Relaxed structures from a DFT study of an N vacancy near the interface of Si3N4 on the polar faces of GaN

They can include metastable forms and reference structures, such as a clean host or a free molecule. Learned potentials proposed many of the starting structures, and made any amorphous part.

A periodic cell (Ga75H21N145Si50, net moment 1 μB), relaxed in r2SCAN:
291
Lattice="11.4786 0 0 -0.4415 11.4701 0 -0.2932 -0.2245 23.9293" pbc="T T T"
H 7.249 10.382 0.011
N 10.175 1.241 0.442
N 0.053 6.633 0.543
N 9.194 4.409 0.691
N 1.703 0.438 0.848
N 6.997 1.982 0.808
N 0.777 3.575 0.841
N 6.137 4.995 0.781
N 10.561 9.643 0.777
N 4.315 11.086 0.799
N 3.849 2.715 0.852
N 3.089 5.786 0.903
N 8.328 7.352 0.913
N 5.285 8.088 0.897
N 2.199 8.862 0.858
N 7.435 10.434 1
Ga 8.746 2.506 1.255
Ga 10.155 7.846 1.339
Ga 9.255 10.983 1.309
Ga 0.419 1.685 1.361
Ga 5.698 3.187 1.424
Ga 10.961 4.88 1.423
Ga 1.799 7.034 1.374
Ga 0.862 10.187 1.391
Ga 6.535 0.289 1.459
Ga 3.389 0.901 1.47
Ga 2.598 4.09 1.476
Ga 7.857 5.565 1.465
Ga 4.777 6.29 1.456
Ga 7.029 8.633 1.513
Ga 3.952 9.333 1.537
N 0.371 1.748 3.338
N 8.801 2.51 3.273
N 10.972 4.835 3.342
N 10.133 7.853 3.298
N 9.25 10.954 3.285
N 6.537 0.21 3.409
N 3.491 0.943 3.422
N 5.656 3.285 3.386
N 2.583 4.008 3.417
N 7.878 5.557 3.384
N 4.835 6.379 3.446
N 1.7 7.091 3.356
N 7.071 8.643 3.409
N 0.837 10.125 3.363
N 3.953 9.344 3.467
Ga 1.691 0.453 3.993
Ga 10.104 1.249 3.991
Ga 7.013 2.012 3.967
Ga 3.907 2.735 4.04
Ga 0.811 3.515 4.003
Ga 9.212 4.274 3.985
Ga 6.101 5.057 4.046
Ga 3.034 5.818 3.992
Ga -0.043 6.603 4.017
Ga 8.38 7.343 3.993
Ga 2.137 8.857 4.028
Ga 10.547 9.652 3.969
Ga 7.485 10.454 3.983
Ga 4.357 11.147 4.082
Ga 5.347 8.132 4.179
N 6.982 2.005 5.937
N 9.19 4.277 5.936
N 2.97 5.774 5.948
N 8.35 7.343 5.934
N 10.523 9.65 5.929
N 7.466 10.45 5.935
N 1.685 0.453 5.965
N 10.088 1.231 5.955
N 3.896 2.718 5.99
N 0.792 3.504 5.957
N 6.061 5.103 5.988
N -0.089 6.575 5.962
N 2.09 8.859 5.97
N 4.342 11.074 6.024
Ga 6.963 8.631 6.44
Ga 6.547 0.206 6.594
Ga 3.449 0.927 6.63
Ga 0.373 1.728 6.627
Ga 8.749 2.492 6.586
Ga 5.652 3.274 6.601
Ga 2.56 3.996 6.608
Ga 10.96 4.783 6.591
Ga 7.86 5.567 6.561
Ga 4.682 6.389 6.63
Ga 1.682 7.069 6.598
Ga 10.095 7.884 6.597
Ga 3.877 9.234 6.632
Ga 0.797 10.152 6.624
Ga 9.218 10.917 6.606
N 6.951 8.616 8.43
N 8.747 2.494 8.538
N 5.654 3.235 8.549
N 10.978 4.784 8.543
N 7.865 5.562 8.497
N 1.697 7.081 8.54
N 10.09 7.904 8.545
N 6.534 0.194 8.554
N 3.435 0.959 8.582
N 0.377 1.72 8.601
N 2.562 4.009 8.565
N 4.767 6.277 8.575
N 3.876 9.349 8.571
N 0.804 10.144 8.595
N 9.2 10.903 8.565
Ga 9.191 4.299 9.127
Ga -0.077 6.596 9.139
Ga 8.304 7.361 9.088
Ga 5.218 8.074 9.144
Ga 10.071 1.222 9.195
Ga 6.982 1.975 9.186
Ga 3.885 2.744 9.221
Ga 0.817 3.507 9.246
Ga 6.117 5.013 9.159
Ga 2.987 5.791 9.211
Ga 2.113 8.849 9.23
Ga 7.421 10.381 9.152
Ga 4.309 11.136 9.174
Ga 1.696 0.437 9.289
Ga 10.531 9.676 9.283
N 8.326 7.38 11.012
N 10.052 1.239 11.134
N 9.186 4.338 11.05
N 6.132 4.98 11.111
N -0.073 6.631 11.058
N 5.238 8.043 11.078
N 7.416 10.384 11.131
N 4.267 11.089 11.112
N 6.983 1.955 11.155
N 3.885 2.752 11.176
N 0.816 3.522 11.244
N 2.991 5.796 11.154
N 2.133 8.827 11.185
N 1.707 0.424 11.272
N 10.543 9.739 11.314
Ga 6.468 0.147 11.708
Ga 8.762 2.562 11.696
Ga 10.949 4.864 11.654
Ga 7.861 5.625 11.708
Ga 4.787 6.246 11.705
Ga 10.075 7.894 11.723
Ga 6.988 8.585 11.702
Ga 3.922 9.278 11.749
Ga 5.659 3.213 11.776
Ga 1.661 7.046 11.821
Ga 3.481 0.959 11.866
Ga 0.338 1.706 11.857
Ga 2.593 4.046 11.93
Ga 9.112 10.993 11.855
Ga 0.917 10.099 12.014
H 3.766 1.112 13.447
H 0.193 1.515 13.394
N 6.101 -0.017 13.542
N 8.939 2.946 13.549
N 10.787 5.196 13.586
N 8.077 5.774 13.626
N 5.007 6.096 13.602
N 9.99 7.816 13.624
N 6.979 8.279 13.592
N 1.395 7.121 13.743
N 4.053 8.674 13.743
N 2.947 4.266 13.803
N 9.021 -0.016 13.926
N 5.575 3.126 13.865
H -0.021 4.532 14.004
N 1.562 9.809 13.961
H 6.547 3.373 14.085
Si 9.142 4.569 14.079
Si 8.396 7.416 14.148
H 4.258 9.612 14.123
Si 5.491 7.604 14.195
Si -0.225 6.833 14.264
Si 4.554 4.641 14.357
H 0.443 2.656 14.453
Si 2.379 8.329 14.484
H 9.321 10.957 14.47
Si 5.592 1.316 14.57
Si 6.957 11.162 14.615
Si 8.831 1.706 14.707
N 0.547 3.395 15.153
N 7.251 1.362 15.273
Si 2.172 3.896 15.271
Si 0.892 10.593 15.255
N 1.519 0.8 15.508
N 9.197 4.324 15.747
N 10.667 10.638 15.679
N 4.654 0.447 15.903
N 10.091 1.829 15.907
N 3.365 2.729 15.853
N 5.692 7.641 15.906
N 8.467 7.851 15.857
N 6.589 10.165 15.928
N -0.39 6.783 16.014
N 4.71 4.822 16.089
Si 10.607 3.454 16.173
N 2.802 8.035 16.172
Si -0.107 0.799 16.282
Si 3.019 1.166 16.283
H 9.038 5.114 16.359
N 1.954 5.246 16.401
Si 7.037 8.579 16.444
Si 9.804 7.579 16.899
Si 4.374 7.919 16.903
N 1.288 10.023 16.898
Si 5.272 10.857 16.92
Si 4.539 3.33 16.983
H 6.423 2.048 17.067
Si 3.45 5.383 17.206
Si 0.501 5.746 17.152
Si -0.365 10.193 17.3
N 4.248 9.569 17.532
N 11.07 4.202 17.613
Si 2.511 9.162 17.605
N 5.697 2.35 17.723
H 6.813 6.036 17.845
N 2.6 1.339 17.934
N 10.302 8.91 17.942
N -0.145 0.312 18.005
N 9.399 6.428 18.091
N 4.067 6.688 18.104
N 6.856 0.112 18.176
N 3.5 3.991 18.202
N 7.088 8.759 18.157
H 2.056 0.597 18.349
N 0.609 6.742 18.588
H 8.741 2.132 18.666
Si 7.93 5.983 18.801
Si 2.678 2.719 18.942
Si 7.375 10.352 18.884
N 9.645 2.198 19.127
Si 10.065 3.879 19.056
Si 5.918 1.267 19.157
N 8.359 4.419 19.345
N 2.112 8.844 19.341
Si 10.366 0.678 19.423
Si 10.572 6.504 19.373
N 8.983 10.665 19.508
Si 10.115 9.289 19.647
Si 6.506 8.118 19.724
Si 4.281 6.269 19.828
Si 1.61 7.261 19.942
N 4.983 -0.072 19.962
N 1.303 3.019 19.969
N 3.818 2.292 20.133
N 10.935 4.97 20.078
N 5.431 4.895 20.175
N 2.569 5.852 20.273
N 7.505 6.855 20.253
N 9.908 7.763 20.319
N 4.899 7.916 20.277
N 6.645 9.747 20.323
N 6.406 2.468 20.377
Si 7.12 4.033 20.447
N 2.15 0.312 20.52
Si 1.132 4.646 20.614
N -0.023 9.884 20.6
Si 1.724 10.056 20.591
Si 3.783 0.732 20.81
Si 4.901 3.362 20.766
Si 4.787 9.73 20.812
N 10.995 0.932 21.14
Si 1.137 1.592 21.061
H -0.383 10.698 21.116
Si 8.704 7.368 21.473
H 0.172 8.228 21.523
N 0.714 7.365 21.563
N 3.144 9.868 21.687
Si 7.27 10.088 21.92
N 8.371 0.283 22.148
N 7.368 4.302 22.186
N 0.787 4.827 22.324
N 8.219 8.744 22.322
N 4.524 3.632 22.426
N 9.559 6.024 22.367
N 5.538 10.14 22.413
H 7.567 0.827 22.485
N 4.085 0.93 22.488
Si 9.811 1.26 22.502
N 1.683 2.296 22.545
N 10.13 3.036 22.523
H 5.496 6.12 22.571
Si -0.15 6.236 22.651
Si 8.978 4.396 22.843
Si 0.391 3.352 23.048
Si 5.789 4.725 22.957
Si 4.058 10.817 22.974
Si 3.437 2.399 23.059
H 10.203 9.405 23.685
H 7.988 7.257 23.829
H 4.997 7.908 23.805
H 1.984 8.643 23.766

A periodic cell (Ga75H21N145Si50, charge +1), relaxed in r2SCAN:
291
Lattice="11.4786 0 0 -0.4415 11.4701 0 -0.2932 -0.2245 23.9293" pbc="T T T"
H 7.245 10.266 0.036
N 10.159 1.232 0.444
N 0.034 6.63 0.545
N 9.185 4.405 0.686
N 1.686 0.434 0.847
N 6.994 1.969 0.8
N 3.838 2.714 0.84
N 0.763 3.567 0.836
N 6.13 4.987 0.769
N 2.176 8.858 0.844
N 10.541 9.636 0.779
N 4.303 11.086 0.789
N 3.064 5.779 0.899
N 8.299 7.362 0.939
N 5.267 8.081 0.909
N 7.416 10.396 1.023
Ga 8.742 2.5 1.24
Ga 10.135 7.84 1.338
Ga 9.233 10.973 1.306
Ga 6.53 0.275 1.434
Ga 3.374 0.902 1.447
Ga 0.401 1.681 1.351
Ga 5.69 3.174 1.398
Ga 10.952 4.876 1.412
Ga 4.761 6.269 1.417
Ga 1.779 7.032 1.361
Ga 0.841 10.184 1.378
Ga 2.581 4.079 1.461
Ga 7.849 5.56 1.451
Ga 3.925 9.336 1.506
Ga 6.992 8.613 1.581
N 0.356 1.742 3.334
N 8.798 2.505 3.265
N 10.968 4.833 3.336
N 10.103 7.849 3.307
N 9.221 10.937 3.294
N 6.535 0.201 3.396
N 3.475 0.947 3.403
N 5.652 3.266 3.365
N 2.57 4.002 3.408
N 7.876 5.55 3.376
N 4.817 6.336 3.42
N 1.687 7.092 3.352
N 3.92 9.357 3.445
N 0.817 10.123 3.359
N 6.99 8.612 3.501
Ga 7.015 2.002 3.945
Ga 1.681 0.453 3.978
Ga 10.092 1.239 3.983
Ga 3.901 2.735 4.02
Ga 0.8 3.509 3.991
Ga 9.213 4.265 3.973
Ga 6.108 5.028 4.008
Ga 3.014 5.806 3.965
Ga -0.057 6.601 4.009
Ga 8.358 7.329 4.006
Ga 2.114 8.86 4.012
Ga 10.531 9.648 3.967
Ga 7.46 10.442 3.995
Ga 4.349 11.168 4.045
Ga 5.229 8.086 4.121
N 10.091 1.221 5.95
N 7.007 1.993 5.922
N 0.81 3.513 5.949
N 9.214 4.276 5.927
N 3.021 5.815 5.937
N 10.531 9.645 5.93
N 1.689 0.456 5.954
N 3.905 2.741 5.973
N 6.117 5.045 5.953
N -0.073 6.583 5.957
N 8.331 7.343 5.95
N 2.14 8.868 5.963
N 7.447 10.416 5.95
N 4.353 11.152 5.991
Ga 6.564 0.221 6.6
Ga 3.439 0.968 6.622
Ga 0.378 1.732 6.621
Ga 8.765 2.494 6.583
Ga 5.672 3.238 6.592
Ga 2.573 4.014 6.599
Ga 10.978 4.786 6.59
Ga 7.891 5.547 6.565
Ga 4.771 6.259 6.592
Ga 1.701 7.083 6.595
Ga 10.107 7.882 6.603
Ga 7.034 8.638 6.566
Ga 3.873 9.395 6.605
Ga 0.805 10.158 6.622
Ga 9.226 10.914 6.611
N 8.759 2.497 8.532
N 5.666 3.241 8.537
N 10.993 4.79 8.538
N 7.881 5.564 8.494
N 4.79 6.302 8.517
N 1.714 7.088 8.529
N 10.105 7.906 8.545
N 6.982 8.624 8.49
N 3.902 9.348 8.524
N 6.548 0.198 8.553
N 3.447 0.964 8.57
N 0.389 1.727 8.591
N 2.579 4.02 8.552
N 0.818 10.146 8.585
N 9.213 10.906 8.564
Ga 9.208 4.298 9.13
Ga -0.059 6.598 9.141
Ga 8.335 7.349 9.117
Ga 5.233 8.083 9.148
Ga 10.086 1.228 9.197
Ga 6.995 1.984 9.191
Ga 3.897 2.75 9.219
Ga 0.832 3.513 9.244
Ga 6.134 5.016 9.155
Ga 3.005 5.8 9.197
Ga 2.129 8.855 9.222
Ga 7.443 10.405 9.186
Ga 4.323 11.146 9.174
Ga 1.706 0.442 9.285
Ga 10.546 9.68 9.291
N 9.197 4.341 11.048
N 8.34 7.38 11.025
N 10.062 1.241 11.132
N 6.138 4.987 11.098
N 3.008 5.802 11.135
N -0.06 6.634 11.054
N 5.245 8.046 11.069
N 7.428 10.392 11.146
N 4.277 11.088 11.102
N 6.992 1.962 11.151
N 3.895 2.755 11.167
N 0.828 3.526 11.235
N 2.149 8.832 11.171
N 1.715 0.425 11.258
N 10.554 9.742 11.313
Ga 6.475 0.156 11.715
Ga 8.774 2.565 11.699
Ga 10.96 4.866 11.657
Ga 7.87 5.624 11.715
Ga 4.796 6.25 11.709
Ga 10.091 7.897 11.732
Ga 6.998 8.588 11.706
Ga 5.666 3.216 11.778
Ga 1.675 7.05 11.816
Ga 3.932 9.282 11.759
Ga 3.485 0.961 11.863
Ga 0.35 1.709 11.853
Ga 2.604 4.05 11.927
Ga 9.126 11 11.874
Ga 0.93 10.102 12.014
H 3.736 1.104 13.436
H 0.211 1.513 13.388
N 6.104 -0.007 13.543
N 8.946 2.948 13.547
N 10.794 5.197 13.584
N 8.082 5.774 13.627
N 5.015 6.099 13.598
N 9.997 7.817 13.626
N 6.984 8.279 13.588
N 1.403 7.123 13.734
N 4.061 8.679 13.738
N 2.953 4.272 13.796
N 9.03 -0.016 13.924
N 5.581 3.129 13.86
H -0.015 4.532 14.006
N 1.566 9.81 13.953
H 6.553 3.38 14.081
Si 9.15 4.57 14.081
Si 8.402 7.417 14.15
H 4.264 9.614 14.126
Si 5.497 7.606 14.196
Si -0.217 6.834 14.265
Si 4.558 4.644 14.357
H 0.449 2.654 14.453
Si 2.384 8.331 14.481
H 9.328 10.958 14.477
Si 5.608 1.323 14.582
Si 6.963 11.163 14.615
Si 8.84 1.709 14.708
N 0.552 3.397 15.148
Si 0.894 10.593 15.249
N 7.262 1.364 15.276
Si 2.176 3.9 15.267
N 1.522 0.8 15.502
N 9.204 4.323 15.747
N 10.669 10.638 15.673
N 3.37 2.732 15.844
N 4.66 0.452 15.9
N 10.1 1.831 15.904
N 5.695 7.642 15.904
N 8.469 7.853 15.855
N 6.591 10.165 15.925
N -0.386 6.784 16.013
N 4.712 4.825 16.086
Si 10.614 3.455 16.173
N 2.806 8.036 16.166
Si -0.102 0.798 16.28
Si 3.022 1.17 16.277
H 9.04 5.11 16.361
N 1.955 5.249 16.395
Si 7.04 8.58 16.445
Si 9.806 7.578 16.898
Si 4.376 7.92 16.901
N 1.288 10.019 16.89
Si 5.273 10.857 16.919
Si 4.541 3.333 16.981
H 6.428 2.054 17.07
Si 3.449 5.385 17.203
Si 0.502 5.746 17.153
Si -0.364 10.189 17.295
N 4.249 9.57 17.528
N 11.075 4.203 17.614
Si 2.511 9.162 17.601
N 5.698 2.352 17.722
H 6.81 6.037 17.842
N 2.597 1.343 17.926
N 10.303 8.908 17.94
N -0.143 0.308 18.001
N 9.397 6.427 18.089
N 4.065 6.69 18.101
N 6.855 0.111 18.174
N 3.499 3.993 18.198
N 7.087 8.759 18.156
H 2.05 0.601 18.338
N 0.606 6.741 18.589
H 8.744 2.132 18.652
Si 7.928 5.983 18.797
Si 2.673 2.722 18.936
Si 7.374 10.352 18.884
N 9.644 2.197 19.12
Si 10.063 3.878 19.053
Si 5.917 1.265 19.154
N 8.357 4.418 19.34
N 2.11 8.844 19.336
Si 10.363 0.676 19.416
Si 10.567 6.505 19.373
N 8.981 10.664 19.506
Si 10.112 9.289 19.644
Si 6.503 8.116 19.721
Si 4.277 6.269 19.826
Si 1.607 7.262 19.94
N 4.981 -0.075 19.959
N 1.298 3.019 19.965
N 3.811 2.293 20.127
N 10.93 4.97 20.079
N 5.429 4.895 20.174
N 2.566 5.853 20.273
N 7.5 6.853 20.252
N 9.9 7.764 20.321
N 4.895 7.916 20.275
N 6.642 9.745 20.323
N 6.401 2.466 20.374
Si 7.115 4.03 20.438
N 2.144 0.311 20.512
Si 1.128 4.647 20.611
N -0.027 9.881 20.6
Si 1.718 10.056 20.585
Si 3.777 0.732 20.799
Si 4.896 3.36 20.758
Si 4.782 9.726 20.807
N 10.989 0.931 21.135
Si 1.131 1.591 21.053
H -0.387 10.694 21.116
Si 8.694 7.367 21.473
H 0.166 8.229 21.522
N 0.707 7.364 21.565
N 3.138 9.866 21.683
Si 7.261 10.086 21.921
N 8.364 0.278 22.15
N 7.362 4.299 22.18
N 0.779 4.826 22.325
N 8.204 8.738 22.334
N 4.517 3.632 22.419
N 9.548 6.023 22.369
N 5.531 10.136 22.414
H 7.56 0.824 22.483
N 4.077 0.93 22.48
Si 9.804 1.255 22.49
N 1.674 2.294 22.54
N 10.12 3.03 22.523
H 5.49 6.123 22.57
Si -0.161 6.234 22.643
Si 8.97 4.394 22.834
Si 5.785 4.724 22.94
Si 3.427 2.4 23.044
Si 0.381 3.348 23.039
Si 4.049 10.816 22.96
H 10.175 9.395 23.687
H 5.019 7.918 23.818
H 1.952 8.637 23.751
H 7.942 7.311 23.858

A periodic cell (Ga75H21N145Si50, charge -1), relaxed in r2SCAN:
291
Lattice="11.4786 0 0 -0.4415 11.4701 0 -0.2932 -0.2245 23.9293" pbc="T T T"
H 7.288 10.486 -0.001
N 10.182 1.22 0.452
N 0.06 6.624 0.548
N 5.403 7.968 0.527
N 9.205 4.382 0.681
N 6.17 4.934 0.737
N 7 1.936 0.821
N 0.782 3.556 0.845
N 3.058 5.767 0.836
N 2.208 8.854 0.782
N 10.579 9.637 0.816
N 4.321 11.058 0.769
N 1.71 0.424 0.874
N 3.854 2.691 0.85
N 8.375 7.319 0.901
N 7.444 10.43 0.993
Ga 8.744 2.481 1.263
Ga 4.784 6.254 1.288
Ga 9.257 10.967 1.345
Ga 0.425 1.67 1.381
Ga 5.706 3.153 1.424
Ga 10.97 4.872 1.421
Ga 1.824 7.053 1.371
Ga 10.173 7.839 1.367
Ga 7.03 8.601 1.389
Ga 4.069 9.184 1.381
Ga 0.906 10.161 1.418
Ga 6.511 0.247 1.486
Ga 3.408 0.857 1.485
Ga 2.606 4.085 1.475
Ga 7.868 5.546 1.453
N 8.797 2.507 3.277
N 10.976 4.844 3.34
N 4.828 6.325 3.292
N 10.107 7.857 3.324
N 6.997 8.612 3.337
N 9.214 10.94 3.318
N 6.505 0.193 3.435
N 3.49 0.932 3.441
N 0.359 1.749 3.36
N 5.657 3.274 3.38
N 2.58 4.027 3.418
N 7.883 5.55 3.367
N 1.709 7.129 3.365
Ga 5.054 8.264 3.422
N 0.85 10.121 3.398
Ga 1.688 0.457 4.02
Ga 10.086 1.239 4.008
Ga 7.008 2.002 3.974
Ga 3.903 2.748 4.039
Ga 0.813 3.528 4.008
Ga 9.214 4.277 3.98
Ga 6.097 5.073 4.003
Ga 3.061 5.855 3.974
Ga -0.043 6.618 4.024
Ga 8.312 7.355 3.987
Ga 10.536 9.656 3.988
Ga 7.419 10.391 3.996
Ga 2.114 8.867 4.179
Ga 4.349 11.185 4.222
N 3.976 9.307 4.53
N 7 2.022 5.945
N 9.211 4.288 5.932
N 6.108 5.071 5.947
N 3.075 5.924 5.949
N 8.312 7.361 5.934
N 10.458 9.681 5.945
N 1.655 0.499 5.995
N 10.058 1.228 5.973
N 3.876 2.823 5.988
N 0.815 3.555 5.967
N -0.093 6.595 5.972
N 7.348 10.363 5.96
N 1.928 8.908 6.125
N 4.311 11.361 6.161
Ga 7.878 5.572 6.542
Ga 3.776 9.488 6.487
Ga 6.55 0.25 6.643
Ga 0.349 1.772 6.634
Ga 8.748 2.518 6.591
Ga 5.657 3.291 6.588
Ga 2.593 4.126 6.597
Ga 10.963 4.812 6.594
Ga 4.891 6.501 6.573
Ga 1.677 7.105 6.637
Ga 10.063 7.901 6.591
Ga 6.815 8.517 6.555
Ga 9.123 10.901 6.605
Ga 3.385 1.081 6.689
Ga 0.699 10.217 6.689
N 8.741 2.523 8.547
N 5.651 3.267 8.548
N 7.869 5.587 8.49
N 6.973 8.644 8.528
N 3.876 9.38 8.487
N 6.545 0.225 8.601
N 3.402 1.02 8.637
N 0.361 1.763 8.613
N 2.562 4.06 8.562
N 10.973 4.816 8.55
N 4.777 6.322 8.552
N 1.693 7.1 8.574
N 10.087 7.929 8.551
N 9.183 10.93 8.573
N 0.773 10.201 8.653
Ga 9.187 4.325 9.128
Ga 6.114 5.052 9.145
Ga -0.081 6.625 9.147
Ga 8.31 7.377 9.112
Ga 5.207 8.117 9.133
Ga 4.294 11.166 9.14
Ga 10.06 1.247 9.195
Ga 6.976 2.011 9.198
Ga 3.882 2.799 9.233
Ga 0.819 3.548 9.241
Ga 3.011 5.834 9.201
Ga 2.117 8.891 9.193
Ga 7.421 10.405 9.189
Ga 1.673 0.486 9.326
Ga 10.508 9.702 9.3
N 8.331 7.392 11.036
N 10.048 1.257 11.14
N 9.184 4.355 11.056
N 6.132 5.009 11.104
N -0.079 6.655 11.068
N 5.226 8.073 11.079
N 4.258 11.111 11.097
N 6.978 1.981 11.168
N 3.886 2.789 11.19
N 0.815 3.549 11.246
N 2.994 5.823 11.153
N 2.133 8.858 11.17
N 7.419 10.405 11.162
N 1.704 0.459 11.315
N 10.534 9.761 11.336
Ga 6.462 0.165 11.698
Ga 8.759 2.579 11.699
Ga 10.946 4.886 11.653
Ga 7.859 5.639 11.714
Ga 4.786 6.273 11.7
Ga 10.074 7.914 11.737
Ga 6.983 8.601 11.701
Ga 3.915 9.304 11.747
Ga 5.663 3.247 11.781
Ga 1.662 7.075 11.805
Ga 3.493 0.99 11.852
Ga 0.326 1.74 11.869
Ga 2.589 4.079 11.929
Ga 9.109 11.016 11.874
Ga 0.915 10.119 12.01
H 0.157 1.552 13.404
N 6.089 -0.033 13.53
H 3.859 1.158 13.455
N 8.934 2.953 13.555
N 10.784 5.202 13.589
N 8.073 5.777 13.634
N 5.001 6.104 13.6
N 9.989 7.821 13.635
N 6.976 8.281 13.593
N 1.394 7.128 13.736
N 4.05 8.68 13.747
N 2.943 4.274 13.803
N 9.012 -0.007 13.934
N 5.572 3.143 13.86
H -0.023 4.536 14.001
N 1.564 9.812 13.961
H 6.542 3.379 14.097
Si 9.14 4.574 14.083
Si 8.393 7.418 14.148
H 4.255 9.618 14.127
Si 5.487 7.61 14.192
Si -0.224 6.836 14.263
H 0.434 2.658 14.443
Si 4.551 4.647 14.351
Si 5.545 1.306 14.534
Si 2.379 8.331 14.48
H 9.309 10.963 14.48
Si 6.941 11.167 14.608
Si 8.81 1.71 14.709
N 0.542 3.391 15.15
N 7.223 1.364 15.255
Si 2.167 3.893 15.266
Si 0.885 10.589 15.252
N 1.505 0.797 15.499
N 10.661 10.63 15.68
N 3.358 2.719 15.841
N 9.196 4.325 15.751
N 4.635 0.428 15.893
N 10.078 1.826 15.909
N 5.689 7.634 15.904
N 8.466 7.848 15.857
N 6.58 10.159 15.917
N -0.388 6.779 16.014
N 4.705 4.815 16.083
Si 10.604 3.449 16.169
N 2.798 8.027 16.17
Si -0.119 0.793 16.278
Si 3.007 1.157 16.275
H 9.047 5.115 16.365
N 1.951 5.24 16.397
Si 7.033 8.575 16.436
Si 9.804 7.573 16.897
Si 4.371 7.909 16.9
N 1.287 10.02 16.895
Si 5.263 10.847 16.909
H 6.409 2.03 17.038
Si 4.533 3.319 16.97
Si 0.5 5.738 17.15
Si 3.447 5.373 17.201
Si -0.366 10.187 17.3
N 4.246 9.558 17.528
N 11.073 4.191 17.609
Si 2.507 9.152 17.599
N 5.689 2.332 17.701
H 6.817 6.028 17.831
N 2.582 1.333 17.922
N 10.306 8.9 17.94
N -0.149 0.304 18.002
N 9.403 6.419 18.086
N 4.066 6.677 18.099
N 7.09 8.748 18.147
N 6.858 0.099 18.161
N 3.495 3.978 18.191
H 2.042 0.592 18.34
N 0.611 6.728 18.586
H 8.75 2.117 18.66
Si 7.932 5.968 18.789
Si 2.673 2.708 18.934
Si 7.376 10.341 18.874
Si 10.069 3.865 19.049
Si 5.912 1.25 19.135
N 9.649 2.185 19.129
N 8.362 4.4 19.317
N 2.11 8.828 19.331
Si 10.369 0.665 19.428
Si 10.574 6.49 19.371
N 8.984 10.652 19.502
Si 10.116 9.276 19.646
Si 6.513 8.103 19.717
Si 4.288 6.25 19.822
N 4.979 -0.088 19.933
Si 1.614 7.246 19.941
N 1.304 3.006 19.968
N 3.823 2.271 20.106
N 5.439 4.867 20.148
N 10.935 4.955 20.072
N 7.51 6.837 20.243
N 6.409 2.441 20.349
N 2.574 5.837 20.268
N 9.91 7.749 20.315
N 4.907 7.897 20.271
N 6.65 9.732 20.31
Si 7.132 3.998 20.422
N 2.147 0.299 20.504
Si 1.129 4.631 20.617
N -0.02 9.869 20.595
Si 1.727 10.043 20.581
Si 4.905 3.337 20.745
Si 3.783 0.713 20.793
Si 4.79 9.724 20.797
N 11 0.911 21.139
Si 1.139 1.577 21.06
H -0.378 10.683 21.112
Si 8.708 7.348 21.469
H 0.173 8.209 21.518
N 0.716 7.346 21.557
N 3.15 9.861 21.663
Si 7.269 10.071 21.913
N 8.381 0.264 22.149
N 7.4 4.244 22.155
N 0.784 4.809 22.323
N 8.217 8.725 22.308
N 4.537 3.595 22.405
N 9.564 6.002 22.358
N 5.543 10.147 22.383
H 7.579 0.804 22.496
N 4.085 0.914 22.465
Si 9.821 1.236 22.517
N 1.69 2.279 22.541
N 10.149 3.009 22.52
H 5.546 6.034 22.501
Si -0.143 6.222 22.663
Si 8.996 4.365 22.835
Si 5.828 4.657 22.929
Si 4.066 10.806 22.963
Si 3.444 2.374 23.059
Si 0.401 3.332 23.055
H 5.24 7.688 23.446
H 1.909 8.632 23.688
H 10.232 9.407 23.724
H 8.065 7.187 23.816
